Relaxed crystal structures

TlAlO2 (I-42d), relaxed in HSE06:
{"group": "I-42d", "cell": {"a": 5.55, "c": 7.938}, "sites": [["Al", "4a", 0, 0, 0], ["Tl", "4b", 0, 0, 0.5], ["O", "8d", 0.077, 0.25, 0.125]]}

InAlO2 (I-42d), relaxed in HSE06:
{"group": "I-42d", "cell": {"a": 5.48, "c": 7.996}, "sites": [["Al", "4a", 0, 0, 0], ["In", "4b", 0, 0, 0.5], ["O", "8d", 0.0845, 0.25, 0.125]]}

TlAlO2 (R32), relaxed in HSE06:
{"group": "R32", "cell": {"a": 5.438, "c": 14.047}, "sites": [["Tl", "6c", 0, 0, 0.3772], ["Al", "6c", 0, 0, 0.1251], ["O", "3a", 0, 0, 0], ["O", "9e", 0.3951, 0, 0.5]]}

Tl4Al2O5 (C2), relaxed in HSE06:
{"group": "C2", "cell": {"a": 9.627, "b": 5.715, "c": 7.734, "beta": 105.62}, "sites": [["Tl", "4c", -0.037, -0.0023, 0.2334], ["Tl", "4c", 0.6631, 0, 0.4392], ["Al", "4c", 0.3517, 0.0107, 0.0713], ["O", "4c", 0.4198, 0.0632, 0.3059], ["O", "2a", 0, 0.423, 0], ["O", "4c", 0.2176, 0.7888, 0.0192]]}

Pb2Al2O5 (C2), relaxed in HSE06:
{"group": "C2", "cell": {"a": 9.007, "b": 5.086, "c": 7.306, "beta": 115.94}, "sites": [["Pb", "4c", 0.1058, 0, 0.3087], ["Al", "4c", 0.6888, 0.0122, 0.0787], ["O", "4c", 0.7527, 0.1281, 0.3293], ["O", "2a", 0, 0.3457, 0], ["O", "4c", 0.8382, 0.7868, 0.0811]]}

Tl2GaAlO4 (R3), relaxed in HSE06:
{"group": "R3", "cell": {"a": 5.46, "c": 14.315}, "sites": [["Tl", "3a", 0, 0, 0.377], ["Tl", "3a", 0, 0, 0.6218], ["Al", "3a", 0, 0, 0.1254], ["Ga", "3a", 0, 0, 0.8745], ["O", "3a", 0, 0, 0.0029], ["O", "9b", 0.3811, 0.0091, 0.4997]]}

TlAlO2 (C2221), relaxed in HSE06:
{"group": "C222_1", "cell": {"a": 4.179, "b": 16.968, "c": 4.085}, "sites": [["Tl", "4b", 0, 0.8403, 0.25], ["Al", "4a", 0.2596, 0, 0], ["O", "4b", 0, 0.0578, 0.25], ["O", "4b", 0, 0.4391, 0.25]]}

Tl2AlBO4 (R3), relaxed in HSE06:
{"group": "R3", "cell": {"a": 5.255, "c": 12.977}, "sites": [["Tl", "3a", 0, 0, 0.388], ["Tl", "3a", 0, 0, 0.6381], ["Al", "3a", 0, 0, 0.1398], ["B", "3a", 0, 0, 0.8901], ["O", "3a", 0, 0, 0.0048], ["O", "9b", 0.4525, -0.0276, 0.5189]]}

TlAlO2 (Ima2), relaxed in HSE06:
{"group": "Ima2", "cell": {"a": 5.665, "b": 7.868, "c": 5.413}, "sites": [["Tl", "4b", 0.25, 0.6228, 0.03], ["Al", "4b", 0.25, 0.1258, 0.0103], ["O", "4a", 0, 0, 0.9417], ["O", "4b", 0.25, 0.1911, 0.3212]]}

Al2SnO4 (R3), relaxed in HSE06:
{"group": "R3", "cell": {"a": 5.134, "c": 13.79}, "sites": [["Sn", "3a", 0, 0, 0.413], ["Al", "3a", 0, 0, 0.1363], ["Al", "3a", 0, 0, 0.8883], ["O", "3a", 0, 0, 0.012], ["O", "9b", 0.3447, -0.0051, 0.5056]]}
